Relaxed structures: amorphous SiO2/HfO2 with an oxide layer of 50% Al and 50% Pa

Each slab has the added oxide between SiO2 below and HfO2 above. Learned potentials melted, quenched and relaxed it. DFT then relaxed only its middle, for up to 12 steps.

A slab (Al4Hf24O112Pa4Si24), relaxed in r2SCAN:
168
Lattice="10.5 0 0 0 10.5 0 0 0 29" pbc="T T F"
O 7.79 6.24 5.202
O 10.41 6.859 5.193
O 4.939 6.402 5.254
O 6.233 4.165 5.428
O 9.533 4.225 5.533
O 2.525 7.428 5.577
O 0.733 9.463 5.564
O 2.498 0.951 5.742
O 10.414 1.648 5.849
O 7.831 2.153 5.824
Si 6.339 5.727 5.758
Si 9.263 5.832 5.785
Si 0.988 7.881 5.913
O 5.089 1.95 5.986
Si 1.001 0.464 6.19
Si 6.422 2.822 6.295
Si 9.294 2.764 6.258
Si 3.802 6.824 6.37
Si 3.625 1.691 6.654
O 2.949 3.075 7.141
O 4.55 7.909 7.335
O 3.467 5.588 7.403
O 6.349 5.993 7.364
O 9.305 6.053 7.409
O 0.857 7.606 7.515
O 0.977 0.293 7.796
O 1.061 4.887 7.752
O 7.126 8.416 7.839
O 3.947 0.714 7.888
O 9.174 3.035 7.882
O 6.599 3.22 7.882
Si 2.572 4.368 8.015
Si 0.24 6.236 8.145
Si 5.906 7.375 8.07
O 9.079 9.995 8.528
O 6.504 0.295 8.632
Si 7.905 3.385 8.859
Si 7.565 9.588 8.858
Si 5.005 0.733 9.104
Si 0.066 10.433 9.078
O 2.937 3.981 9.497
O 5.622 7.21 9.649
O 4.973 2.22 9.732
O 8.008 4.788 9.689
O 0.182 6.372 9.726
O 0.756 9.234 9.923
O 7.775 2.275 10.053
O 0.036 1.165 10.172
O 4.494 10.212 10.239
O 7.434 8.952 10.376
Si 4.002 3.258 10.474
Si 6.428 7.774 10.937
O 4.729 4.439 11.312
Si 8.06 5.159 11.287
Si 0.426 6.122 11.312
Si 1.138 8.975 11.472
O 1.749 5.307 11.644
O 7.223 6.525 11.603
Si 7.619 2.271 11.666
O 3.127 2.591 11.671
O 2.738 8.94 11.688
Si 4.204 9.596 11.683
Si 10.406 1.173 11.797
O 9.568 5.397 11.822
O 0.501 7.604 11.988
O 5.364 8.474 11.975
O 7.591 3.837 12.132
O 8.857 1.378 12.202
O 6.335 1.485 12.255
O 0.507 10.217 12.35
O 0.701 2.159 12.783
O 4.201 0.182 12.933
Pa 3.239 4.384 12.915
Si 5.381 1.242 13.54
O 4.129 5.998 13.814
O 4.923 2.711 14.101
O 1.724 5.202 14.406
Pa 1.36 1.174 14.633
O 2.556 8.2 14.713
O 5.872 0.29 14.759
O 2.523 2.751 14.761
O 9.666 7.859 14.849
Al 2.942 6.438 15.08
O 6.417 8.078 15.072
O 7.348 2.828 15.206
Pa 4.636 9.097 15.394
O 0.235 10.291 15.477
O 0.173 2.979 15.644
O 3.14 0.202 15.781
Al 1.72 4.052 15.759
Hf 5.615 3.574 15.864
Hf 8.866 3.789 15.908
Hf 0.858 8.354 15.879
O 3.59 4.576 16.055
Pa 8.142 7.368 16.059
O 7.036 5.228 16.155
O 9.648 5.583 16.404
O 1.703 6.521 16.523
O 4.177 7.186 16.526
O 5.528 2.232 17.335
O 7.867 9.175 17.34
O 5.016 9.948 17.449
O 10.058 7.879 17.462
O 1.83 9.241 17.527
O 1.622 4.261 17.605
O 1.351 1.391 17.814
O 8.349 3.83 17.82
Hf 3.455 5.687 17.759
Hf 3.16 0.273 17.948
O 5.328 4.763 17.937
O 8.721 1.174 17.967
Hf 6.809 0.285 18.075
Al 7.079 5.138 18.114
Hf 0.261 5.925 18.158
O 7.76 6.722 18.348
Al 10.347 0.745 18.479
O 2.132 6.667 18.939
O 3.45 1.937 19.143
Hf 8.653 8.351 19.21
Hf 1.609 3.04 19.286
Hf 5.106 3.139 19.277
Hf 1.466 8.459 19.37
Hf 8.487 2.738 19.471
O 10.287 9.794 19.515
O 6.704 1.781 19.56
O 3.383 4.424 19.643
O 10.483 4.49 19.627
O 7.116 9.694 19.708
O 3.045 9.765 19.697
O 10.38 1.967 19.755
O 6.937 4.374 19.768
O 10.268 7.182 19.756
O 1.607 3.317 21.401
O 5.105 3.316 21.401
O 8.606 3.316 21.403
O 1.604 8.566 21.403
O 5.106 8.567 21.405
O 8.606 8.567 21.405
O 1.607 0.592 21.598
O 5.109 0.591 21.597
O 8.606 0.591 21.602
O 1.61 5.842 21.595
O 5.106 5.841 21.598
O 8.607 5.84 21.601
Hf 3.357 4.727 21.886
Hf 6.855 4.728 21.886
Hf 10.358 4.728 21.886
Hf 3.357 9.979 21.887
Hf 6.856 9.977 21.891
Hf 10.357 9.977 21.889
Hf 1.608 2.064 22.985
Hf 5.107 2.062 22.985
Hf 8.607 2.063 22.986
Hf 1.608 7.312 22.985
Hf 5.106 7.312 22.987
Hf 8.608 7.312 22.987
O 3.358 0.915 23.411
O 6.856 0.915 23.416
O 10.357 0.915 23.412
O 3.357 3.356 23.358
O 6.853 3.354 23.357
O 10.357 3.354 23.356
O 3.358 6.165 23.414
O 6.855 6.166 23.411
O 10.36 6.162 23.411
O 3.353 8.606 23.357
O 6.856 8.605 23.362
O 10.357 8.602 23.36

A slab (Al4Hf24O112Pa4Si24), relaxed in r2SCAN:
168
Lattice="10.5 0 0 0 10.5 0 0 0 29" pbc="T T F"
O 7.074 5.351 5.188
O 8.519 3.264 5.259
O 4.987 6.878 5.348
O 9.658 9.838 5.38
O 0.181 1.954 5.528
O 0.359 4.674 5.54
O 5.812 2.971 5.627
O 2.232 6.563 5.618
O 10.15 7.222 5.551
O 7.643 7.976 5.629
O 3.707 4.437 5.663
Si 6.57 6.749 5.839
Si 7.146 3.866 5.857
Si 9.993 3.36 5.951
Si 3.713 6.039 6.011
Si 0.732 6.16 6.12
Si 9.18 8.419 6.056
Si 0.029 0.477 6.179
O 3.584 1.677 6.271
Si 4.358 3.107 6.36
O 1.559 10.446 6.388
Si 2.772 0.63 7.23
O 6.54 6.491 7.427
O 7.267 3.893 7.481
O 9.779 0.637 7.624
O 9.819 3.483 7.562
O 3.912 6.239 7.615
O 0.684 6.24 7.75
O 9.44 8.628 7.675
O 3.672 9.899 7.831
O 4.418 3.445 7.93
Si 8.556 4.02 8.436
Si 5.299 6.483 8.439
O 2.139 1.494 8.458
Si 9.726 9.904 8.7
O 8.817 5.601 8.759
O 5.181 7.995 9.036
Si 10.333 6.114 9.132
Si 4.506 9.456 9.194
O 0.73 9.935 9.337
O 5.575 0.157 9.356
Si 4.645 3.828 9.454
O 5.361 5.301 9.553
Si 1.287 0.911 9.749
O 7.793 1.262 9.915
O 8.689 9.511 9.864
O 8.564 3.555 9.962
O 0.757 5.061 9.995
O 10.46 1.775 10.082
O 3.179 3.824 10.14
O 10.182 7.382 10.121
O 5.569 2.72 10.161
Si 6.236 1.244 10.339
Si 8.973 2.135 10.568
O 3.73 9.367 10.631
Si 1.992 4.612 10.901
Si 9.154 8.368 10.928
O 2.129 0.782 11.125
O 7.93 7.514 11.554
O 2.797 5.78 11.716
Si 2.849 9.998 11.848
O 6.145 0.905 11.89
O 1.396 3.557 12.009
O 9.823 9.17 12.136
O 8.885 2.155 12.17
O 1.942 8.925 12.577
O 8.458 4.698 12.893
O 5.899 5.838 12.864
O 3.738 0.152 13.12
Hf 7.836 6.512 13.216
Al 5.472 0.369 13.32
Si 8.768 3.213 13.37
Pa 4.027 5.597 13.437
Si 1.218 3.516 13.607
Hf 0.286 8.833 13.796
O 9.812 6.908 13.863
O 10.218 3.212 14.121
O 1.666 5.006 14.117
O 6.2 9.481 14.073
O 2.208 2.448 14.298
O 7.625 2.761 14.405
O 5.327 1.473 14.793
O 4.355 7.143 14.788
Al 0.446 6.052 14.895
O 9.44 9.71 14.927
O 1.496 10.279 14.928
O 4.299 4.249 15.08
O 7.246 7.166 15.101
O 1.432 7.507 15.115
Pa 3.01 0.846 15.37
Si 6.703 2.071 15.525
Pa 6.46 8.812 15.942
O 7.474 0.756 16.062
O 3.976 9.505 16.058
Hf 3.029 7.555 16.216
O 0.132 5.283 16.381
Al 9.04 10.49 16.376
O 6.353 3.18 16.671
Hf 4.23 4.226 17.017
O 2.954 5.771 17.163
O 8.36 9.114 17.314
O 9.918 0.968 17.504
O 2.534 3.21 17.521
O 5.16 7.877 17.542
O 2.761 0.671 17.727
O 5.691 0.079 17.893
O 8.52 6.357 17.942
O 2.291 8.415 17.888
Hf 0.927 4.495 17.951
Hf 7.69 4.597 18.024
O 5.671 5.224 18.044
O 9.447 3.661 18.154
Hf 3.984 9.589 18.304
Hf 8.832 8.014 18.903
Hf 2.554 1.867 19.328
O 4.49 2.861 19.261
O 7.034 2.995 19.31
Hf 5.974 1.261 19.439
Pa 9.589 1.746 19.356
Hf 5.58 6.981 19.436
O 0.923 3.027 19.502
O 1.05 5.756 19.479
Hf 1.87 7.537 19.668
O 7.11 8.188 19.726
O 0.154 8.385 19.664
Al 5.633 4.176 19.85
O 3.951 8.176 19.831
O 7.753 0.475 19.944
O 4.065 0.391 19.973
O 0.717 0.576 19.963
O 7.122 5.349 19.962
O 4.316 5.398 20.089
O 2.321 1.57 21.623
O 5.826 1.567 21.623
O 9.323 1.57 21.626
O 2.32 6.821 21.625
O 5.825 6.817 21.62
O 9.326 6.818 21.62
O 2.324 4.291 21.819
O 5.824 4.29 21.813
O 9.325 4.29 21.822
O 2.323 9.543 21.822
O 5.825 9.539 21.816
O 9.323 9.541 21.817
Hf 0.572 0.157 22.108
Hf 4.075 0.155 22.105
Hf 7.574 0.157 22.107
Hf 0.575 5.406 22.108
Hf 4.074 5.405 22.104
Hf 7.575 5.404 22.103
Hf 2.324 2.819 23.209
Hf 5.824 2.819 23.206
Hf 9.323 2.819 23.212
Hf 2.323 8.069 23.21
Hf 5.824 8.067 23.206
Hf 9.323 8.068 23.206
O 0.574 1.524 23.583
O 4.073 1.522 23.577
O 7.574 1.524 23.582
O 0.574 3.967 23.636
O 4.075 3.964 23.631
O 7.57 3.967 23.633
O 0.572 6.774 23.583
O 4.076 6.772 23.578
O 7.575 6.773 23.576
O 0.571 9.217 23.634
O 4.075 9.214 23.632
O 7.573 9.215 23.633

A slab (Al4Hf24O112Pa4Si24), relaxed in r2SCAN:
168
Lattice="10.5 0 0 0 10.5 0 0 0 29" pbc="T T F"
O 1.726 0.815 5.226
O 8.563 4.352 5.279
O 9.904 9.843 5.347
O 4.494 1.259 5.425
O 8.873 7.211 5.359
O 7.326 1.817 5.55
O 9.898 2.016 5.584
O 2.766 3.223 5.607
O 5.592 3.574 5.831
Si 0.227 0.651 5.888
Si 2.967 1.622 5.918
Si 8.208 5.837 5.935
O 6.58 5.995 5.888
Si 8.563 2.838 5.965
Si 5.797 2.002 6.093
O 1.761 5.754 6.112
Si 9.53 8.482 6.175
Si 2.728 4.519 6.561
Si 5.654 4.928 6.696
O 0.451 7.987 6.729
O 4.114 5.325 6.822
Si 1.43 6.865 7.263
O 8.553 8.902 7.388
O 0.432 0.506 7.504
O 2.876 1.287 7.512
O 8.64 5.703 7.506
O 8.455 3.114 7.579
O 5.712 1.647 7.663
O 2.737 7.598 7.893
O 2.188 3.916 7.976
O 6.353 4.644 8.143
Si 7.969 4.474 8.353
Si 1.719 0.686 8.487
O 0.811 6.047 8.515
O 6.681 10.021 8.806
Si 8.082 9.222 8.885
O 2.487 9.874 9.005
Si 5.969 0.949 9.078
Si 1.443 4.73 9.202
Si 2.85 8.359 9.305
O 9.198 10.228 9.666
O 1.013 1.275 9.806
O 0.403 3.817 9.939
O 8.242 4.475 9.902
O 4.311 7.9 9.906
O 7.92 7.963 9.909
O 4.647 0.639 9.971
O 6.881 1.775 10.114
O 2.35 5.385 10.401
O 1.716 7.922 10.39
Si 10.213 0.659 10.556
Al 9.451 3.684 10.795
O 4.842 5.344 11.037
O 9.285 1.93 11.084
Si 4.7 6.968 11.19
O 4.08 2.794 11.279
Si 1.996 6.662 11.361
Si 4.317 1.189 11.463
Si 7.612 7.992 11.524
Hf 7.48 0.952 11.801
O 6.095 7.472 11.812
O 0.191 0.018 11.952
O 3.103 0.313 12.011
Si 4.267 4.199 12.035
O 7.684 9.527 12.022
O 3.375 7.057 12.167
O 0.716 6.438 12.287
O 9.362 4.482 12.395
O 8.657 7.068 12.363
O 5.567 1.084 12.546
O 2.841 4.422 12.866
Si 9.774 6.014 12.854
Hf 1.596 0.66 13.215
O 5.343 4.188 13.284
O 7.858 2.005 13.43
O 0.805 2.614 13.443
Si 2.202 3.381 13.945
O 3.169 2.094 14.112
O 9.97 5.744 14.449
Pa 9.198 3.24 14.507
Al 5.184 5.382 14.621
O 1.248 10.097 14.731
Pa 5.718 2.145 14.887
O 6.727 6.092 14.999
O 4.033 6.627 15.12
O 1.809 4.143 15.314
O 7.324 3.497 15.36
O 9.593 1.66 15.755
O 4.753 4.095 15.75
O 6.877 0.868 15.865
O 1.31 7.586 16.063
Al 0.759 9.277 16.138
O 3.727 9.705 16.115
Hf 0.713 5.68 16.169
O 9.733 4.218 16.494
Si 6.903 6.596 16.486
O 4.398 1.817 16.636
O 9.585 9.521 16.612
Pa 3.685 7.781 16.764
O 8.432 6.961 16.898
O 5.823 7.699 16.929
Hf 8.538 0.807 17.209
Hf 3.55 3.633 17.263
O 2.46 5.426 17.35
O 6.66 5.445 17.686
Al 8.709 8.469 17.73
O 1.637 9.667 17.672
Hf 3.393 0.389 17.761
O 2.175 2.219 17.849
O 7.425 9.66 17.971
O 7.667 2.529 18.064
O 0.135 5.881 18.192
Pa 8.694 4.585 18.286
O 4.218 9.132 18.554
O 10.075 0.824 18.771
O 4.785 3.823 18.824
O 3.899 6.469 19.004
O 4.873 0.927 19.09
O 9.607 8.352 19.177
Hf 1.839 5.93 19.291
Hf 0.903 2.251 19.439
Hf 6.01 9.555 19.419
Hf 6.181 2.382 19.479
O 9.847 3.551 19.47
Hf 5.658 5.861 19.495
Hf 0.637 9.467 19.479
O 6.67 7.603 19.834
O 1.981 0.605 19.982
O 2.007 4.07 19.958
O 7.128 4.296 19.982
O 1.798 7.812 19.965
O 7.169 0.674 20.057
O 0.693 2.416 21.604
O 5.943 2.417 21.61
O 0.691 5.918 21.606
O 5.94 5.919 21.611
O 0.69 9.416 21.605
O 5.939 9.417 21.611
O 3.222 2.417 21.804
O 8.47 2.418 21.808
O 3.22 5.917 21.805
O 8.468 5.92 21.809
O 3.218 9.418 21.805
O 8.468 9.418 21.808
Hf 2.107 0.668 22.088
Hf 7.357 0.668 22.096
Hf 2.109 4.166 22.089
Hf 7.358 4.168 22.095
Hf 2.106 7.667 22.089
Hf 7.355 7.669 22.098
Hf 4.693 2.416 23.195
Hf 9.945 2.417 23.192
Hf 4.691 5.916 23.195
Hf 9.944 5.918 23.192
Hf 4.69 9.417 23.195
Hf 9.944 9.417 23.192
O 0.739 0.668 23.56
O 3.546 0.668 23.618
O 5.988 0.667 23.568
O 8.799 0.668 23.621
O 0.74 4.165 23.56
O 3.547 4.167 23.619
O 5.988 4.167 23.565
O 8.8 4.17 23.62
O 0.739 7.668 23.563
O 3.546 7.667 23.617
O 5.987 7.667 23.57
O 8.799 7.669 23.621

A slab (Al4Hf24O112Pa4Si24), relaxed in r2SCAN:
168
Lattice="10.5 0 0 0 10.5 0 0 0 29" pbc="T T F"
O 9.453 1.031 5.245
O 0.976 9.902 5.237
O 2.692 1.472 5.257
O 9.105 8.671 5.443
O 3.424 9.337 5.43
O 3.265 4.152 5.479
O 4.354 6.725 5.503
O 8.498 3.562 5.626
Si 9.963 10.041 5.756
O 0.69 3.065 5.875
O 5.934 4.643 5.915
Si 2.359 10.477 5.852
Si 9.647 2.476 6.04
Si 2.338 2.895 6.007
O 8.193 6.123 5.97
Si 4.397 5.188 6.118
Si 4.208 8.184 6.25
Si 7.524 4.675 6.354
O 5.645 8.907 6.528
Si 8.807 7.499 6.576
O 10.143 7.243 7.44
O 9.979 10.101 7.378
O 2.252 0.192 7.484
O 9.347 2.107 7.603
O 2.799 2.696 7.564
O 3.351 7.867 7.603
O 7.481 0.161 7.73
O 3.961 5.355 7.686
O 7.769 8.031 7.683
Si 6.704 9.219 7.713
O 7.533 4.379 7.941
Si 9.003 0.622 8.16
Si 2.952 1.328 8.428
Si 3.072 6.487 8.438
O 1.5 6.109 8.572
O 4.458 0.77 8.692
Si 0.002 6.563 8.848
O 9.719 5.183 9.058
O 5.97 9.251 9.198
Si 8.363 4.393 9.346
O 9.142 0.482 9.745
O 2.34 1.406 9.936
Si 5.088 10.415 9.896
O 3.553 6.559 9.953
O 8.745 2.986 10.066
O 10.274 7.524 10.138
O 1.284 9.631 10.427
O 7.53 5.159 10.498
O 3.854 9.847 10.773
O 5.8 1.01 10.86
Si 9.125 1.639 10.872
Si 2.43 0.127 10.966
Si 0.603 8.404 11.226
Si 3.091 6.575 11.489
O 10.467 1.524 11.744
O 1.798 7.484 11.817
O 8.011 1.356 12.03
O 6.348 3.4 12.032
Si 7.329 4.707 12.04
Si 6.45 1.782 12.103
O 2.689 5.115 12.069
O 4.407 7.168 12.162
O 10.326 9.078 12.482
O 2.317 0.445 12.57
O 8.705 4.299 12.819
O 6.763 6.008 12.78
O 0.757 3.734 13.132
Si 5.397 6.674 13.323
Si 2.271 4.277 13.376
Pa 0.139 0.435 13.6
O 5.87 1.315 13.561
O 3.328 3.062 13.586
Si 9.814 3.746 13.855
O 4.618 5.46 14.063
O 5.632 8.007 14.183
O 9.448 2.24 14.376
Pa 3.633 1.193 14.503
O 8.611 10.315 14.503
O 2.129 5.062 14.836
O 1.7 1.399 14.956
O 8.376 6.858 15.1
O 3.216 9.574 15.085
O 9.918 4.676 15.198
O 0.47 9.644 15.344
Al 4.541 8.427 15.435
Pa 7.368 1.374 15.492
O 7.344 3.461 15.578
Hf 4.026 5.307 15.901
Pa 9.011 8.571 15.917
O 5.235 0.785 16.021
Al 0.794 5.554 15.972
O 0.567 7.268 15.979
Al 1.867 8.549 16.017
O 3.299 7.294 16.096
Hf 7.882 5.264 16.21
O 5.909 6.1 16.195
O 4.459 3.473 16.536
O 5.527 8.752 16.818
O 7.619 10.305 16.836
O 1.609 4.882 17.474
O 9.429 5.05 17.615
O 9.528 1.769 17.709
O 7.809 7.628 17.661
O 1.936 9.312 17.654
O 9.836 9.041 17.822
O 6.588 1.887 17.905
Hf 5.62 10.403 18.006
O 6.927 5.05 18.09
Hf 5.843 7.071 18.051
O 1.601 1.895 18.217
Hf 0.188 3.43 18.234
Hf 0.391 0.208 18.294
Hf 5.426 3.577 18.311
O 4.356 5.579 18.282
O 3.993 0.508 18.97
O 4.74 8.487 19.06
Hf 2.654 5.176 19.318
Hf 8.102 1.723 19.385
O 3.792 3.29 19.429
Hf 8.535 8.603 19.435
Hf 2.88 8.895 19.395
Hf 8.392 5.369 19.496
Al 2.846 1.734 19.563
O 9.438 0.092 19.718
O 9.262 3.465 19.657
O 2.059 7.054 19.734
O 6.871 10.397 19.67
O 9.523 6.976 19.817
O 1.648 0.039 19.929
O 1.312 3.768 19.894
O 6.882 6.992 19.883
O 6.725 3.365 19.952
O 2.737 1.763 21.522
O 7.988 1.762 21.523
O 2.737 5.257 21.52
O 7.986 5.259 21.524
O 2.735 8.762 21.517
O 7.985 8.76 21.522
O 0.209 1.766 21.718
O 5.459 1.758 21.711
O 0.207 5.261 21.716
O 5.459 5.255 21.716
O 0.208 8.762 21.718
O 5.457 8.756 21.714
Hf 1.323 0.013 22.004
Hf 6.574 0.008 22.004
Hf 1.327 3.513 22.006
Hf 6.577 3.507 22.004
Hf 1.322 7.011 22.001
Hf 6.573 7.007 22.005
Hf 3.991 1.757 23.105
Hf 9.24 1.762 23.109
Hf 3.988 5.255 23.105
Hf 9.239 5.259 23.108
Hf 3.986 8.756 23.102
Hf 9.236 8.76 23.108
O 2.693 0.008 23.477
O 5.135 0.007 23.527
O 7.943 0.011 23.48
O 10.385 0.012 23.529
O 2.696 3.511 23.481
O 5.138 3.503 23.53
O 7.945 3.51 23.481
O 10.388 3.513 23.534
O 2.692 7.012 23.473
O 5.133 7.005 23.529
O 7.941 7.013 23.48
O 10.384 7.009 23.53

A slab (Al4Hf24O112Pa4Si24), relaxed in r2SCAN:
168
Lattice="10.5 0 0 0 10.5 0 0 0 29" pbc="T T F"
O 9.097 1.572 5.156
O 8.231 4.339 5.244
O 7.171 6.848 5.246
O 8.261 9.441 5.301
O 0.413 10.182 5.545
Si 9.341 0.075 5.807
Si 8.939 3.014 5.947
O 5.529 4.785 5.916
Si 7.1 5.345 5.926
Si 7.196 8.347 5.933
O 3.192 10.084 5.896
O 5.653 8.899 5.951
O 5.599 0.946 6.13
O 2.897 3.779 6.369
O 10.487 3.394 6.458
Si 4.717 10.113 6.516
Si 1.708 10.411 6.528
O 1.726 1.472 6.967
O 7.702 2.66 6.971
Si 1.526 3.075 7.032
Si 4.393 4.19 6.974
Si 6.295 1.896 7.268
O 9.164 0.213 7.424
O 7.541 5.536 7.486
O 7.702 8.119 7.463
O 5.116 2.912 7.67
O 1.435 9.415 7.785
O 4.487 10.1 8.126
O 4.138 5.215 8.207
Si 7.386 6.855 8.429
O 6.744 0.899 8.46
O 1.603 3.578 8.565
Si 8.28 0.438 8.745
O 5.848 6.997 8.928
O 3.547 7.798 9.012
Si 4.378 6.437 9.219
Si 3.97 9.317 9.437
Si 1.143 9.461 9.366
O 8.902 1.758 9.52
O 8.389 6.97 9.689
O 8.315 9.613 9.679
O 0.272 0.193 9.842
O 0.19 8.218 9.797
O 2.562 9.825 10.034
Si 1.773 3.546 10.185
Si 9.12 8.323 10.261
Si 10.076 1.406 10.583
O 5.056 9.626 10.591
O 3.334 3.436 10.704
O 4.055 5.942 10.717
O 0.776 2.431 10.85
O 1.194 4.897 10.825
O 5.977 4.32 11.234
Si 4.4 4.497 11.386
O 6.371 1.153 11.718
Si 5.174 0.05 11.924
O 9.17 0.857 11.869
O 9.01 8.349 11.88
O 8.215 3.222 12.023
O 3.703 0.698 12.294
Si 7.795 1.713 12.302
Al 7.223 4.585 12.435
Si 0.849 5.16 12.388
O 9.787 5.491 12.481
O 2.473 8.914 12.624
O 1.77 6.45 12.703
Al 8.991 6.932 12.937
O 4.221 4.531 13.03
O 7.328 6.3 13.091
O 5.623 9.561 13.118
Si 2.508 10.445 13.137
O 0.916 0.307 13.226
O 4.257 7.238 13.41
Si 2.659 7.544 13.409
O 1.321 4.05 13.496
O 7.842 1.374 13.892
O 6.624 3.786 14.05
Pa 9.588 9.986 14.107
O 9.906 7.674 14.228
Si 5.09 4.288 14.381
Pa 5.945 7.94 14.37
O 7.681 8.952 14.697
O 3.022 10.46 14.669
O 2.175 7.676 14.973
Al 7.723 2.641 15.148
O 4.149 3.371 15.3
O 5.344 5.673 15.255
Pa 1.996 3.946 15.523
O 9.45 0.773 15.628
Al 0.426 7.345 15.662
O 1.422 2.091 15.807
O 0.552 5.564 15.813
O 9.223 3.361 15.853
O 0.378 9.179 15.914
O 4.588 8.446 16.157
Hf 2.655 9.428 16.231
O 6.534 2.223 16.333
Hf 10.303 1.821 17.123
O 7.541 4.944 17.333
Hf 9.605 4.93 17.258
O 9.702 7.141 17.279
O 4.011 0.076 17.505
O 3.277 4.55 17.54
Pa 5.404 5.44 17.489
O 1.798 7.863 17.511
O 1.441 0.111 17.645
O 0.826 3.708 17.635
O 6.647 7.378 17.613
Hf 5.456 1.653 17.806
O 6.555 10.409 17.823
Hf 0.009 8.99 18.04
Hf 5.223 8.844 18.129
O 9.458 0.281 18.198
O 9.057 2.902 18.357
O 5.665 3.613 18.448
O 4.306 6.892 18.587
O 3.688 2.103 19.006
Hf 2.262 3.665 19.133
Hf 2.639 0.376 19.245
Hf 7.946 7.025 19.195
Hf 7.584 3.778 19.267
O 9.109 5.373 19.266
Hf 2.518 7.345 19.314
Hf 7.855 10.448 19.333
O 9.013 8.701 19.411
O 3.717 9.11 19.506
O 6.757 1.778 19.639
O 1.246 1.94 19.728
O 1.636 5.518 19.726
O 6.503 5.587 19.753
O 6.528 8.86 19.797
O 1.175 8.952 19.756
O 2.465 0.201 21.393
O 7.717 0.208 21.4
O 2.467 3.704 21.395
O 7.717 3.698 21.4
O 2.466 7.202 21.398
O 7.716 7.202 21.399
O 5.189 0.204 21.589
O 10.438 0.202 21.589
O 5.189 3.702 21.593
O 10.439 3.704 21.591
O 5.19 7.202 21.594
O 10.438 7.203 21.592
Hf 1.053 1.953 21.875
Hf 6.306 1.953 21.885
Hf 1.054 5.454 21.881
Hf 6.303 5.452 21.883
Hf 1.054 8.953 21.879
Hf 6.304 8.954 21.88
Hf 3.717 0.201 22.979
Hf 8.969 0.202 22.983
Hf 3.717 3.7 22.981
Hf 8.969 3.701 22.984
Hf 3.718 7.201 22.982
Hf 8.968 7.202 22.983
O 2.423 1.953 23.348
O 4.864 1.95 23.407
O 7.674 1.956 23.363
O 10.117 1.951 23.404
O 2.423 5.453 23.356
O 4.865 5.451 23.407
O 7.674 5.454 23.356
O 10.116 5.452 23.407
O 2.423 8.957 23.354
O 4.864 8.952 23.404
O 7.674 8.956 23.354
O 10.116 8.953 23.407
